Relaxed surfaces of Re4CN (P-6m2)

Miller indices refer to the conventional cell with roughly a = 2.8 Å, c = 9.8 Å. A slab's termination, or an adsorbate's site, needn't be the most stable one. Unless it was free, the lattice is the bulk crystal's, which may come from another functional.

A (0001) slab with N beyond the crystal's formula (1 C, 2 N and 4 Re atoms), relaxed in r2SCAN:
7
Lattice="2.8485 0 0 -1.4243 2.4669 0 0 0 24.311" pbc="T T F"
N 0 1.645 7.468
Re 1.424 0.822 8.57
Re 0 1.645 10.749
C 1.424 0.822 12.155
Re 0 1.645 13.562
Re 1.424 0.822 15.741
N 0 1.645 16.843

A (0001) slab (4 C, 4 N and 16 Re atoms), relaxed in r2SCAN:
24
Lattice="2.8485 0 0 0 4.9338 0 0 0 34.102" pbc="T T F"
N 1.424 4.208 7.583
Re 0 3.261 8.597
Re 1.424 0.849 8.682
Re 0 1.627 10.782
Re 1.424 4.109 10.755
C 0 3.279 12.124
C 1.424 0.808 12.165
Re 1.424 4.1 13.544
Re 0 1.635 13.563
Re 1.424 0.808 15.64
Re 0 3.286 15.64
N 0 1.637 17.051
N 1.424 4.102 17.051
Re 1.424 0.808 18.462
Re 0 3.286 18.462
Re 0 1.635 20.539
Re 1.424 4.1 20.558
C 1.424 0.808 21.937
C 0 3.279 21.978
Re 0 1.627 23.32
Re 1.424 4.109 23.347
Re 1.424 0.849 25.42
Re 0 3.261 25.505
N 1.424 4.208 26.519
